Relaxed structures: amorphous Si62Mg17Y11Al10 oxynitride with 20% N

A learned potential made each cell by melting and quenching, and DFT then relaxed it at 0 K.

A cell of the glass, with its volume free (Al4Mg7N12O49Si24Y4), relaxed in r2SCAN+rVV10:
100
Lattice="10.8757 0 0 0 10.8757 0 0 0 10.8757" pbc="T T T"
O 7.019 1.396 0.046
N 4.434 9.444 0.441
Al 3.127 5.082 0.503
O 1.131 0.504 0.643
O 9.431 1.457 0.686
O 7.501 8.358 0.697
Si 9.684 5.985 0.777
O 0.133 6.988 0.766
O 10.166 4.506 0.884
O 4.172 1.823 1.099
O 4.104 6.488 1.143
Y 0.193 2.731 1.447
O 2.51 3.796 1.619
O 9.955 9.803 1.678
Si 0.465 10.579 1.904
Mg 4.498 10.705 1.985
Si 3.892 3.024 2.148
O 9.058 6.728 2.127
O 6.598 6.4 2.164
Si 7.663 7.613 2.171
Y 8.085 10.852 2.216
O 4.918 4.313 2.277
Si 5.099 5.924 2.364
Mg 10.576 8.07 2.438
O 1.334 9.305 2.438
O 6.098 0.671 2.901
O 0.493 0.944 2.962
O 7.74 8.789 3.236
O 9.915 2.994 3.384
O 4.114 2.234 3.559
O 3.557 9.989 3.564
O 4.675 6.643 3.719
Si 2.164 9.197 3.872
Si 5.624 1.673 4.074
N 2.102 7.462 4.105
O 9.032 0.227 4.181
Al 10.261 1.442 4.308
O 6.576 2.964 4.273
O 10.383 7.823 4.352
N 0.441 5.067 4.649
Si 10.012 3.944 4.748
Si 3.406 6.598 4.694
O 1.855 2.696 4.759
Si 0.638 6.815 4.909
O 3.108 5.035 4.959
O 1.434 10.102 4.981
Y 2.929 0.816 5.121
N 8.558 4.646 5.177
Mg 8.911 9.295 5.187
Si 1.776 4.17 5.378
O 5.211 0.994 5.453
Si 7.085 3.761 5.604
O 10.34 2.564 5.746
N 6.388 5.344 6.027
O 3.93 7.168 6.146
Si 8.077 5.854 6.318
N 8.517 7.454 6.393
O 1 6.919 6.475
O 7.344 9.919 6.606
Si 5.267 6.239 6.912
Mg 6.48 0.789 6.956
N 7.258 2.741 6.952
O 1.587 4.174 7.004
O 3.688 10.016 6.993
O 2.473 1.406 7.2
O 9.947 9.683 7.242
Si 7.435 8.452 7.303
Mg 0.783 2.438 7.444
N 5.929 7.74 7.39
Mg 10.384 7.757 7.39
Al 4.29 8.479 7.458
O 8.429 5.122 7.807
Si 3.398 0.386 8.024
Mg 2.024 5.846 7.961
N 4.315 5.529 8.097
Si 7.782 3.682 8.255
O 4.892 0.952 8.401
Si 9.344 9.937 8.715
O 0.481 7.128 8.921
N 8.175 8.603 8.934
O 8.541 0.44 9.057
O 6.439 4.024 9.202
O 3.761 8.249 9.164
O 0.541 1.795 9.283
O 8.7 2.958 9.392
Si 5.336 5.252 9.395
N 2.536 10.752 9.415
O 10.672 10.067 9.695
Si 0.931 0.364 9.858
Y 5.252 2.204 10.122
N 6.106 6.665 10.062
Si 7.619 7.489 10.125
Si 8.489 1.58 10.24
Si 3.145 9.402 10.248
O 2.074 5.853 10.281
O 8.738 6.33 10.413
Si 1.126 7.195 10.351
O 4.408 4.337 10.463
Al 4.84 7.762 10.774
O 1.868 8.547 10.806

A cell of the glass, with its volume free (Al4Mg6N12O48Si24Y4), relaxed in r2SCAN+rVV10:
98
Lattice="10.5857 0 0 0 10.5857 0 0 0 10.5857" pbc="T T T"
O 0.672 1.897 0.09
O 7.021 7.436 0.084
O 7.435 0.288 0.159
O 2.19 8.021 0.198
O 2.667 10.514 0.347
Si 2.165 1.446 0.41
O 5.69 4.047 0.549
O 2.524 4.602 0.598
Al 8.15 6.272 0.605
O 4.738 8.774 0.611
Mg 9.511 2.694 0.901
Si 3.201 9.119 0.934
O 5.22 1.699 1.021
Mg 0.509 7.751 1.224
Al 6.745 0.833 1.659
O 7.924 4.902 1.739
O 9.395 6.949 1.658
O 7.639 2.42 1.78
Si 6.741 3.797 1.816
O 2.2 1.804 2.053
Si 1.82 4.816 2.086
N 0.322 3.901 2.202
O 1.454 6.378 2.312
O 10.285 9.226 2.265
O 10.141 1.385 2.484
O 3.059 9.036 2.531
O 7.108 7.375 2.688
Si 0.83 2.4 2.803
Al 8.655 8.215 2.758
Y 4.241 2.337 2.912
Mg 9.573 5.352 2.938
N 8.024 10.124 2.936
Si 9.663 10.509 3.008
O 5.675 0.542 3.081
O 5.876 3.82 3.197
N 2.777 4.327 3.524
Mg 2.724 7.307 3.492
O 4.637 6.734 3.784
Si 6.09 7.487 3.915
Mg 4.113 9.924 3.956
Si 6.767 10.349 4.145
N 1.178 2.292 4.438
N 9.309 7.691 4.527
N 5.836 8.997 4.473
O 3.619 1.273 4.648
O 10.34 10.423 4.577
O 1.499 8.177 4.658
Si 2.004 3.744 4.946
Y 5.024 4.935 5.004
O 8.978 4.971 5.042
O 6.893 6.45 5.066
O 7.165 0.793 5.246
Si 0.073 8.561 5.171
Si 0.308 1.233 5.461
Si 8.48 6.585 5.542
O 0.787 4.515 5.738
O 3.71 9.783 5.91
Si 3.188 0.689 6.102
N 9.676 2.228 6.12
O 3.233 3.698 6.073
Si 9.864 3.939 6.058
N 1.509 0.579 6.495
O 5.705 3.263 6.517
Mg 7.381 2.017 6.579
O 4.666 6.146 6.746
O 6.939 8.798 6.814
N 10.562 8.877 6.828
Y 4.744 8.332 7.067
N 8.921 6.672 7.21
Si 4.271 3.082 7.281
O 3.871 1.511 7.353
O 9.297 4.157 7.586
Si 1.24 9.81 7.643
Si 9.745 7.967 8.006
O 7.671 0.584 8.092
N 2.517 8.758 8.1
Si 7.376 9.518 8.132
O 6.893 5.125 8.236
Si 8.456 5.392 8.3
Al 5.227 5.555 8.312
Y 0.039 2.084 8.538
O 1.463 3.658 8.727
O 0.502 0.008 8.827
N 4.216 4.01 8.809
O 8.668 8.853 8.844
O 2.444 6.072 9.029
Si 1.937 7.602 9.148
O 6.008 9.356 9.054
O 4.937 7.064 9.163
O 0.266 7.532 9.166
O 6.077 2.146 9.254
Si 2.573 4.503 9.485
Si 7.478 1.359 9.56
O 8.729 2.368 9.702
O 8.951 5.573 9.809
Si 5.725 8.116 10.101
O 3.325 2.32 10.278
Si 4.953 2.771 10.286

A cell of the glass, with its volume free (Al4Mg7N12O49Si24Y4), relaxed in r2SCAN+rVV10:
100
Lattice="10.7555 0 0 0 10.7555 0 0 0 10.7555" pbc="T T T"
O 2.845 2.8 0.117
O 8.188 8.145 0.52
Y 6.603 0.675 0.642
N 6.835 5.837 0.568
O 9.78 3.079 0.679
Si 8.423 6.5 0.702
Si 1.541 8.755 0.72
O 8.959 10.603 0.704
O 0.85 7.36 0.872
Al 0.057 5.875 1.087
O 1.119 4.476 1.171
O 0.892 1.373 1.969
Al 10.694 2.839 2.148
N 9.309 6.189 2.079
O 1.713 9.495 2.135
O 6.809 2.011 2.21
Mg 8.545 9.334 2.172
Si 6.394 5.647 2.282
O 6.661 9.96 2.318
Si 1.596 0.232 2.84
N 4.819 5.531 2.812
O 7.355 4.48 2.883
O 6.988 7.04 3.051
O 3.17 0.448 3.184
O 9.227 2.491 3.208
O 4.27 2.766 3.189
Si 7.645 2.911 3.21
Si 9.882 6.967 3.41
O 9.997 8.585 3.367
O 0.635 6.301 3.469
O 0.608 3.518 3.707
Si 4.211 4.29 3.749
Si 5.999 9.768 3.773
O 4.75 8.792 3.897
Si 4.106 1.387 4.049
O 2.712 5.011 4.075
Si 1.121 4.931 4.234
O 0.763 0.138 4.254
O 5.512 0.529 4.414
Y 4.166 6.947 4.611
Si 7.406 7.333 4.616
Mg 10.271 1.661 4.736
N 7.339 9.051 4.698
O 7.153 2.869 4.788
N 8.997 6.64 4.874
Mg 0.516 9.117 4.963
O 8.548 0.694 5.213
O 3.384 1.863 5.44
N 4.725 4.319 5.375
O 6.301 6.644 5.585
O 2.312 7.972 5.616
O 0.577 5.277 5.742
Si 8.164 10.008 5.835
Al 6.974 1.543 5.988
Si 9.905 6.002 6.184
Si 4.183 3.012 6.345
Y 6.69 4.553 6.301
O 9.532 9.258 6.353
O 10.624 2.401 6.646
O 9.055 4.632 6.64
O 6.988 10.575 6.854
N 5.481 2.21 7.06
O 7.912 2.475 7.227
Si 2.416 8.364 7.19
Si 9.352 3.131 7.284
O 3.054 3.72 7.309
N 10.122 6.901 7.55
O 3.654 9.312 7.701
Si 10.221 8.572 7.775
N 1.05 9.149 7.752
Mg 1.463 2.518 7.886
O 2.818 6.89 8.088
Y 5.211 0.01 8.158
Al 2.584 5.057 8.337
O 2.751 1.261 8.654
O 6.275 4.883 8.661
Mg 6.373 2.892 8.881
O 9.433 3.535 8.866
Mg 10.294 5.35 8.863
N 1.179 4.187 9.095
O 7.435 7.22 9.051
N 9.303 9.259 9.085
Mg 2.243 10.137 9.173
O 10.2 1.157 9.558
O 5.031 7.182 9.625
Si 6.314 6.164 9.679
Si 7.814 8.674 9.713
O 6.633 9.784 9.685
Si 3.448 6.987 9.776
O 5.111 1.704 9.855
O 7.71 2.056 10.049
Si 3.486 1.519 10.131
Si 9.269 2.43 10.1
N 3.174 5.408 10.153
Si 9.957 10.417 10.205
O 2.785 8.334 10.423
O 9.594 5.954 10.46
O 0.717 9.853 10.547
Si 2.042 4.195 10.585
O 3.413 0.051 10.742

A cell of the glass, with its volume free (Al4Mg7N12O49Si24Y4), relaxed in r2SCAN+rVV10:
100
Lattice="10.7255 0 0 0 10.7255 0 0 0 10.7255" pbc="T T T"
N 0.526 3.003 0.023
O 6.153 0.852 0.085
O 3 7.965 0.068
N 5.974 8.366 0.323
Al 1.546 4.442 0.374
Si 4.566 7.386 0.478
Si 0.33 10.112 0.487
O 4.511 3.274 0.798
O 0.559 5.827 0.827
O 8.662 2.714 0.974
O 9.597 10.194 1.218
Mg 8.077 4.671 1.255
O 1.519 10.37 1.519
Si 5.842 0.6 1.626
Y 8.077 8.434 1.664
O 2.519 4.577 1.844
O 9.01 6.502 1.761
O 4.398 10.63 2.02
N 4.384 6.974 2.08
Si 3.661 3.468 2.167
Mg 2.469 6.574 2.222
Si 10.447 5.936 2.256
O 6.911 10.201 2.261
Al 2.748 0.386 2.431
Y 8.542 1.068 2.411
O 6.382 1.832 2.544
Mg 5.269 8.813 2.556
O 2.841 2.14 2.66
O 9.883 4.475 2.827
O 7.244 4.56 3.082
Mg 5.555 5.72 3.178
N 0.761 6.728 3.253
O 4.531 3.901 3.454
O 6.761 7.604 3.452
Si 8.639 4.414 3.916
O 2.321 0.095 4.137
Mg 5.943 2.702 4.208
N 9.546 0.363 4.35
O 8.637 2.809 4.379
O 5.052 9.066 4.569
O 4.708 1.217 4.815
Si 0.693 7.385 4.76
O 0.563 2.575 4.922
Si 6.022 7.658 4.917
O 10.059 8.348 4.89
Y 2.69 2.349 4.963
O 2.031 8.293 4.958
Si 9.866 1.855 5.059
O 8.803 5.448 5.103
N 5.216 6.211 5.132
Si 2.094 9.841 5.415
Si 9.929 9.876 5.45
Si 4.864 10.473 5.47
O 3.145 4.323 5.94
O 0.642 6.357 6.046
Si 4.662 4.987 6.086
O 0.672 10.204 6.13
O 5.674 3.598 6.198
O 6.991 8.064 6.16
O 6.266 10.513 6.259
N 3.437 10.158 6.409
Al 9.761 5.837 6.481
O 9.576 1.736 6.688
O 8.83 9.871 6.701
Si 7.242 9.429 6.989
N 10.053 4.326 7.524
O 4.514 5.463 7.66
Si 10.377 2.705 7.754
Si 6.187 3.127 7.783
Y 1.846 4.855 7.755
O 6.944 1.678 7.896
O 4.266 8.01 7.942
O 9.01 6.482 7.963
Si 3.579 9.508 8.001
N 1.268 2.439 8.082
O 7.256 4.329 8.06
Mg 8.572 0.637 8.177
Si 8.69 4.949 8.503
Si 5.028 6.713 8.557
O 2.097 9.158 8.576
N 7.114 9.789 8.649
O 6.576 7.119 8.67
N 4.961 2.711 8.837
O 4.396 10.534 8.859
Al 5.792 0.793 9.093
O 9.391 2.236 9.078
O 1.256 6.633 9.077
Si 1.315 1.848 9.71
Si 1.792 8.035 9.708
Si 7.006 8.387 9.662
O 2.764 4.293 9.78
O 0.503 0.42 9.95
Si 3.864 3.043 10.012
O 4.623 6.22 10.042
Mg 9.991 6.799 10.032
N 9.013 4.77 10.14
O 2.849 1.758 10.266
O 8.474 8.042 10.28
Si 9.601 3.174 10.469
O 0.467 8.582 10.557

A cell of the glass, with its volume free (Al3Mg7N12O49Si24Y5), relaxed in r2SCAN+rVV10:
100
Lattice="10.6283 0 0 0 10.6283 0 0 0 10.6283" pbc="T T T"
O 8.172 0.135 0.136
Si 9.891 8.358 0.135
Y 10.234 4.968 0.187
O 5.197 4.896 0.318
N 3.252 0.383 0.365
O 3.243 3.144 0.363
O 8.353 8.188 0.524
Si 6.275 3.704 0.695
Y 4.396 8.973 0.71
O 5.662 2.264 1.108
O 5.959 10.539 1.239
Mg 7.543 6.575 1.292
Y 9.841 1.163 1.381
Al 7.44 9.495 1.416
O 10.562 9.025 1.476
O 9.459 3.293 1.67
Si 3.13 3.858 1.814
Si 2.61 0.315 1.934
O 2.647 5.412 2.037
N 6.255 8.08 1.984
O 1.087 0.737 2.136
N 7.021 4.315 2.159
O 2.366 9.254 2.2
Si 5.371 1.083 2.263
O 1.843 3.066 2.408
N 9.394 5.822 2.489
Si 8.691 4.282 2.732
O 8.464 10.247 2.73
O 4.46 3.869 2.78
Si 0.909 8.762 2.756
N 3.891 0.687 2.978
O 3.895 7.457 3.153
Si 5.811 4.526 3.414
Si 2.751 6.344 3.416
N 1.193 7.157 3.403
Si 5.518 7.58 3.385
O 6.281 1.248 3.589
Si 10.529 6.026 3.734
O 5.915 6.069 3.809
Si 1.316 3.056 3.92
O 0.02 9.469 4.002
O 0.599 4.528 4.111
Si 8.988 9.894 4.225
O 8.751 3.773 4.275
O 0.331 1.866 4.389
Mg 7.501 2.335 4.53
O 6.16 3.82 4.804
O 3.136 5.502 4.793
O 5.729 8.449 4.757
Mg 4.749 0.47 4.885
O 2.597 2.956 4.875
N 8.481 8.67 5.213
N 8.797 0.728 5.26
O 10.051 6.393 5.262
Si 10.365 1.236 5.792
Si 6.939 8.746 5.82
Si 2.945 4.195 5.887
Y 0.218 8.308 6.111
O 2.331 8.86 6.118
O 6.456 10.335 6.127
Y 9.92 4.484 6.353
O 6.992 2.208 6.521
O 0.435 10.614 6.534
Si 7.637 0.734 6.605
O 3.898 0.85 6.604
Al 6.061 3.744 6.571
N 4.278 3.556 6.808
O 10.208 2.403 6.87
N 1.604 4.427 6.893
O 6.913 8.038 7.292
Mg 2.223 0.069 7.419
O 4.412 7.799 7.433
Si 2.833 8.136 7.476
Si 3.878 2.106 7.646
O 7.088 4.699 7.645
N 1.661 6.961 7.902
O 8.101 0.391 8.093
Si 2.013 5.324 8.269
Si 5.706 8.07 8.387
N 2.435 1.883 8.572
Mg 0.599 2.771 8.613
O 9.429 4.219 8.628
O 2.62 9.239 8.688
O 3.595 5.24 8.784
O 4.822 1.798 9.082
Si 7.878 4.509 9.057
Al 9.283 0.207 9.354
O 5.777 6.753 9.353
O 5.661 9.345 9.394
O 1.223 4.599 9.513
O 10.144 9.29 9.454
Mg 1.762 7.827 9.77
Mg 6.333 0.607 9.869
O 10.285 1.533 9.883
Si 4.463 5.962 9.919
Si 3.329 1.75 10.04
O 7.147 3.312 9.98
O 8.122 5.582 10.272
O 0.161 7.041 10.553
O 3.496 7.103 10.582
